Relaxed structures: I41/amd ThCl4(001) on F-43m SiC(100)

1 cell of ThCl4(001) on 8 of SiC(100), with [100] along [001]; the film is strained by +2.3% and +2.3% in the plane and −2.1% along its normal. The learned potential PET-MAD placed the film on the substrate, for up to three pairs of terminations. DFT then relaxed up to 6 Å on each side of the interface, with the rest of the substrate held and the rest of the film rigid, and the same atoms of each slab alone.

The interface (72 C, 40 Cl, 72 Si and 10 Th atoms), relaxed in r2SCAN+rVV10:
194
Lattice="6.1523 6.1523 0 -6.1523 6.1523 0 0 0 51.84" pbc="T T F"
Si 1.528 1.548 6.576
Si -1.548 4.625 6.576
Si 4.604 4.625 6.576
Si 1.528 7.701 6.576
C 1.538 2.413 8.219
C -1.538 3.746 8.215
C -1.538 5.489 8.219
C 4.614 5.489 8.219
C -4.614 6.822 8.215
C 1.538 6.822 8.215
C 1.538 8.565 8.219
C -1.538 9.898 8.215
Si 0 0.004 9.156
Si -3.076 3.081 9.156
Si -0.002 3.078 9.156
Si 3.076 3.081 9.156
Si -3.078 6.155 9.156
Si 0 6.157 9.156
Si 3.075 6.155 9.156
Si -0.002 9.231 9.156
C -0.082 1.541 10.261
C -3.158 4.617 10.261
C 0.082 4.617 10.26
C 2.994 4.617 10.261
C -2.994 7.693 10.26
C -0.082 7.693 10.261
C 3.158 7.693 10.26
C 0.082 10.769 10.26
Si 1.538 1.54 11.322
Si -1.539 4.617 11.322
Si 4.614 4.617 11.322
Si 1.538 7.693 11.322
Si -1.538 1.54 11.393
Si -4.615 4.616 11.393
Si 1.538 4.616 11.393
Si -1.538 7.692 11.393
C -1.538 3.093 12.442
C 1.538 3.063 12.442
C -1.539 6.139 12.442
C 4.614 6.139 12.442
C -4.615 6.169 12.442
C 1.538 6.169 12.442
C -1.538 9.245 12.442
C 1.538 9.216 12.442
Si 0 0 13.528
Si -3.076 3.076 13.528
Si 0 3.076 13.528
Si 3.076 3.076 13.528
Si -3.076 6.152 13.528
Si 0 6.152 13.528
Si 3.076 6.152 13.528
Si 0 9.229 13.528
C 0 1.538 14.616
C -3.076 4.614 14.616
C 0 4.614 14.616
C 3.076 4.614 14.616
C -3.076 7.69 14.616
C 0 7.69 14.616
C 3.076 7.69 14.616
C 0 10.767 14.616
Si -1.538 1.538 15.703
Si 1.538 1.538 15.703
Si -4.614 4.614 15.703
Si -1.538 4.614 15.703
Si 1.538 4.614 15.703
Si 4.614 4.614 15.703
Si -1.538 7.69 15.703
Si 1.538 7.69 15.703
C -1.538 3.076 16.791
C 1.538 3.076 16.791
C -4.614 6.152 16.791
C -1.538 6.152 16.791
C 1.538 6.152 16.791
C 4.614 6.152 16.791
C -1.538 9.229 16.791
C 1.538 9.229 16.791
Si 0 0 17.878
Si -3.076 3.076 17.878
Si 0 3.076 17.878
Si 3.076 3.076 17.878
Si -3.076 6.152 17.878
Si 0 6.152 17.878
Si 3.076 6.152 17.878
Si 0 9.229 17.878
C 0 1.538 18.966
C -3.076 4.614 18.966
C 0 4.614 18.966
C 3.076 4.614 18.966
C -3.076 7.69 18.966
C 0 7.69 18.966
C 3.076 7.69 18.966
C 0 10.767 18.966
Si -1.538 1.538 20.053
Si 1.538 1.538 20.053
Si -4.614 4.614 20.053
Si -1.538 4.614 20.053
Si 1.538 4.614 20.053
Si 4.614 4.614 20.053
Si -1.538 7.69 20.053
Si 1.538 7.69 20.053
C -1.522 3.085 21.142
C 1.523 3.06 21.143
C -4.64 6.157 21.148
C -1.535 6.159 21.148
C 1.559 6.157 21.127
C 4.617 6.159 21.143
C -1.524 9.213 21.141
C 1.534 9.241 21.142
Si -3.063 3.111 22.205
Si -3.1 6.162 22.212
Si 0.04 6.161 22.209
Si 3.089 6.164 22.229
Si -3.076 9.199 22.196
Si -0.005 3.078 22.271
Si 6.124 6.164 22.263
Si 0.006 9.227 22.253
C 3.079 4.557 23.231
C -3.089 4.639 23.3
C 0.044 4.658 23.31
C -3.093 7.682 23.31
C 0.076 7.669 23.345
C 3.1 7.766 23.269
C -0.044 1.521 23.421
C -0.054 10.779 23.356
Si -1.511 7.54 24.341
Si 1.524 1.619 24.446
Si 4.505 4.537 24.424
Si 1.617 4.615 24.384
Si -1.507 4.819 24.353
Si 1.658 7.71 24.434
Si 1.5 10.802 24.365
Si 4.517 7.752 24.512
C 2.218 6.164 25.324
C 3.917 6.124 25.387
C 1.515 3.146 25.507
C -1.56 3.253 25.533
C -4.321 6.15 25.475
C -1.552 9.098 25.498
C 1.562 9.295 25.561
C -3.4 5.718 26.405
Si -0.032 9.11 26.444
Si 0.013 3.736 26.535
Si -3.071 3.809 26.471
Si 2.928 5.447 26.847
Th -3.291 8.049 27.129
Cl -0.208 7.329 27.545
Cl -0.09 10.646 28
Cl 0.296 2.059 28.223
Cl -2.903 3.335 28.46
Cl -2.561 8.775 29.96
Cl 3.811 6.264 30.166
Cl 1.046 8.207 30.304
Cl -4.82 5.91 30.893
Th -0.577 10.377 30.932
Cl -1.825 3.099 31.877
Cl 0.64 5.242 31.882
Th 2.472 7.27 32.49
Cl 4.282 5.275 33.185
Cl 0.6 9.188 33.236
Cl 1.326 2.291 33.71
Cl -2.523 6.087 33.709
Th -0.596 4.191 34.285
Cl 1.311 6.108 34.858
Cl 3.665 8.414 34.86
Cl -1.766 9.182 35.545
Cl 0.581 11.495 35.542
Th -3.672 7.263 36.117
Cl 0.556 3.013 36.691
Cl -1.747 5.366 36.693
Cl 3.629 6.087 37.375
Cl 1.327 8.444 37.376
Th -0.596 10.343 37.95
Cl -4.841 6.108 38.524
Cl -2.487 8.414 38.526
Cl -1.766 3.03 39.21
Cl 0.581 5.343 39.207
Th 2.48 7.263 39.783
Cl 4.405 5.366 40.358
Cl 0.556 9.165 40.356
Cl 1.292 2.293 41.008
Cl -2.484 6.085 41.01
Th -0.595 4.188 41.634
Cl 1.346 6.094 42.226
Cl 3.63 8.416 42.225
Cl -1.837 9.124 42.559
Cl 0.639 11.562 42.557
Th -3.673 7.263 43.409
Cl 0.559 3.022 44.035
Cl -1.745 5.361 44.035
Th -0.597 10.339 44.715
Cl 1.149 8.575 45.328
Cl 3.824 5.951 45.378
Cl -4.854 6.05 45.704
Cl -2.48 8.465 45.703

The strained slab of I41/amd ThCl4(001) alone (40 Cl and 10 Th atoms), relaxed in r2SCAN+rVV10:
50
Lattice="6.1523 6.1523 0 -6.1523 6.1523 0 0 0 30.72" pbc="T T F"
Cl -5.33 6.073 6.7
Cl -1.603 9.836 6.701
Cl 0.918 3.558 7.088
Cl -1.696 6.2 7.053
Th -3.464 7.951 7.664
Cl 3.856 6.795 8.357
Cl 1.524 9.111 8.354
Th -0.387 11.027 8.963
Cl -4.702 6.739 9.835
Cl -2.219 9.158 9.835
Cl -1.546 3.727 10.176
Cl 0.763 6.036 10.176
Th 2.691 7.952 10.751
Cl 4.572 6.052 11.375
Cl 0.81 9.848 11.378
Cl 1.535 2.979 12.037
Cl -2.315 6.774 12.037
Th -0.388 4.878 12.613
Cl -2.279 2.949 13.188
Cl 1.519 6.795 13.186
Cl -5.363 6.03 13.869
Cl -1.557 9.87 13.872
Th -3.464 7.951 14.445
Cl 0.765 3.7 15.018
Cl -1.539 6.054 15.02
Cl 3.838 6.774 15.702
Cl 1.535 9.131 15.703
Th -0.388 11.03 16.278
Cl -4.633 6.795 16.851
Cl -2.279 9.101 16.853
Cl -1.557 3.717 17.538
Cl 0.789 6.03 17.534
Th 2.688 7.951 18.11
Cl 4.614 6.054 18.685
Cl 0.765 9.853 18.683
Cl 1.5 2.98 19.336
Cl -2.276 6.772 19.338
Th -0.387 4.875 19.961
Cl -2.314 2.951 20.552
Cl 1.554 6.781 20.554
Cl -5.305 6.097 20.884
Cl -1.629 9.812 20.887
Th -3.465 7.95 21.737
Cl 0.767 3.709 22.363
Cl -1.537 6.049 22.362
Th -0.389 11.027 23.042
Cl 4.032 6.638 23.705
Cl 1.357 9.263 23.655
Cl -4.646 6.737 24.031
Cl -2.272 9.152 24.031

The interface (72 C, 40 Cl, 72 Si and 10 Th atoms), relaxed in r2SCAN+rVV10:
194
Lattice="6.1523 6.1523 0 -6.1523 6.1523 0 0 0 51.84" pbc="T T F"
C -1.54 3.111 6.636
C -4.616 6.187 6.636
C 1.537 6.187 6.636
C -1.539 9.264 6.636
Si -2.813 3.08 7.794
Si -0.267 3.081 7.793
Si -5.89 6.156 7.794
Si -3.343 6.157 7.793
Si 0.263 6.156 7.794
Si 2.809 6.157 7.793
Si -2.814 9.232 7.794
Si -0.267 9.233 7.793
C -0.004 1.541 8.843
C -3.08 4.617 8.843
C 0.003 4.617 8.844
C 3.072 4.617 8.843
C -3.073 7.693 8.844
C -0.004 7.693 8.843
C 3.079 7.693 8.844
C 0.003 10.769 8.844
Si 1.538 1.551 9.942
Si -1.538 4.627 9.942
Si 1.539 4.606 9.944
Si 4.615 4.627 9.942
Si -1.538 7.682 9.944
Si 1.539 7.704 9.942
Si 4.615 7.682 9.944
Si 1.539 10.758 9.944
C -1.54 3.078 11.016
C 1.538 3.078 11.022
C -4.616 6.154 11.016
C -1.538 6.154 11.022
C 1.537 6.154 11.016
C 4.614 6.154 11.022
C -1.54 9.23 11.016
C 1.538 9.23 11.022
Si 0 0 12.114
Si -3.076 3.077 12.114
Si -0.002 3.076 12.113
Si 3.076 3.077 12.114
Si -3.078 6.153 12.113
Si 0 6.153 12.114
Si 3.074 6.153 12.113
Si -0.002 9.229 12.113
C 0 1.538 13.192
C -3.076 4.614 13.192
C 0 4.614 13.192
C 3.076 4.614 13.192
C -3.076 7.69 13.192
C 0 7.69 13.192
C 3.076 7.69 13.192
C 0 10.767 13.192
Si -1.538 1.538 14.279
Si 1.538 1.538 14.279
Si -4.614 4.614 14.279
Si -1.538 4.614 14.279
Si 1.538 4.614 14.279
Si 4.614 4.614 14.279
Si -1.538 7.69 14.279
Si 1.538 7.69 14.279
C -1.538 3.076 15.367
C 1.538 3.076 15.367
C -4.614 6.152 15.367
C -1.538 6.152 15.367
C 1.538 6.152 15.367
C 4.614 6.152 15.367
C -1.538 9.229 15.367
C 1.538 9.229 15.367
Si 0 0 16.455
Si -3.076 3.076 16.455
Si 0 3.076 16.455
Si 3.076 3.076 16.455
Si -3.076 6.152 16.455
Si 0 6.152 16.455
Si 3.076 6.152 16.455
Si 0 9.229 16.455
C 0 1.538 17.542
C -3.076 4.614 17.542
C 0 4.614 17.542
C 3.076 4.614 17.542
C -3.076 7.69 17.542
C 0 7.69 17.542
C 3.076 7.69 17.542
C 0 10.767 17.542
Si -1.538 1.538 18.63
Si 1.538 1.538 18.63
Si -4.614 4.614 18.63
Si -1.538 4.614 18.63
Si 1.538 4.614 18.63
Si 4.614 4.614 18.63
Si -1.538 7.69 18.63
Si 1.538 7.69 18.63
C -1.538 3.076 19.717
C 1.538 3.076 19.717
C -4.614 6.152 19.717
C -1.538 6.152 19.717
C 1.538 6.152 19.717
C 4.614 6.152 19.717
C -1.538 9.229 19.717
C 1.538 9.229 19.717
Si 0.003 0.004 20.802
Si -3.073 3.072 20.808
Si 0.005 3.076 20.806
Si 3.069 3.077 20.811
Si -3.071 6.152 20.808
Si -0.002 6.155 20.805
Si 3.072 6.153 20.811
Si -0.006 9.226 20.803
C 0.023 1.543 21.887
C -3.056 4.614 21.897
C 0.001 4.619 21.898
C 3.049 4.612 21.904
C -3.077 7.689 21.904
C -0.019 7.686 21.892
C 3.075 7.69 21.902
C -0.008 10.768 21.88
Si -1.511 1.525 22.969
Si -1.516 4.589 22.998
Si 1.513 4.625 23.014
Si 4.596 4.625 22.968
Si -4.601 7.677 23.002
Si -1.553 7.705 22.997
Si 1.515 7.711 22.981
Si 1.542 10.749 22.951
C 4.619 6.161 24.026
C 1.531 9.239 24.028
C -1.488 3.054 24.082
C 1.551 3.069 24.12
C -4.641 6.134 24.068
C -1.564 6.155 24.117
C 1.489 6.184 24.107
C -1.536 9.226 24.078
Si 0.036 2.774 25.142
Si -3.141 5.845 25.09
Si 3.096 6.121 25.148
Si -0.042 6.412 25.142
Si 3.068 9.141 25.13
Si 3.122 3.434 25.151
Si 0.005 9.487 25.18
Si -0.045 12.04 25.204
C 0.16 1.303 26.238
C -3.133 4.501 26.232
C 3.429 4.764 26.209
C -0.245 7.903 26.221
Cl 0.06 4.607 26.576
Cl 0.938 7.65 27.68
Cl -0.833 1.463 27.773
Th -3.046 3.362 28.103
Cl -4.895 4.931 29.026
Cl 2.04 4.803 29.512
Cl -1.792 8.475 29.524
Cl -1.488 4.633 30.211
Th 0.184 6.714 30.363
Cl 2.324 8.193 30.71
Cl 1.277 1.688 31.256
Cl 5.027 5.589 31.276
Th 3.208 3.599 31.824
Cl 1.254 5.383 32.603
Cl -1.015 7.878 32.593
Cl -1.752 2.415 33.102
Cl -4.055 4.771 33.103
Th 0.175 0.518 33.678
Cl 2.082 2.435 34.251
Cl 4.436 4.742 34.253
Cl -0.995 5.51 34.937
Cl 1.352 7.823 34.934
Th -2.901 3.591 35.51
Cl -0.976 1.694 36.085
Cl -4.825 5.493 36.083
Cl 2.097 4.771 36.768
Cl -1.752 8.567 36.767
Th 0.175 6.67 37.343
Cl -1.716 4.742 37.918
Cl 2.082 8.588 37.916
Cl 1.352 1.671 38.599
Cl 5.157 5.51 38.603
Th 3.251 3.591 39.175
Cl 1.327 5.493 39.748
Cl -0.976 7.846 39.751
Cl -1.713 2.413 40.403
Cl -4.089 4.773 40.401
Th 0.176 0.515 41.026
Cl 2.116 2.422 41.619
Cl 4.4 4.744 41.617
Cl 1.41 7.89 41.95
Cl -1.067 5.452 41.952
Th -2.902 3.59 42.802
Cl -0.975 1.689 43.427
Cl -4.823 5.502 43.428
Th 0.174 6.667 44.107
Cl 1.92 4.903 44.72
Cl -1.557 8.431 44.77
Cl -1.709 4.792 45.096
Cl 2.069 8.53 45.096
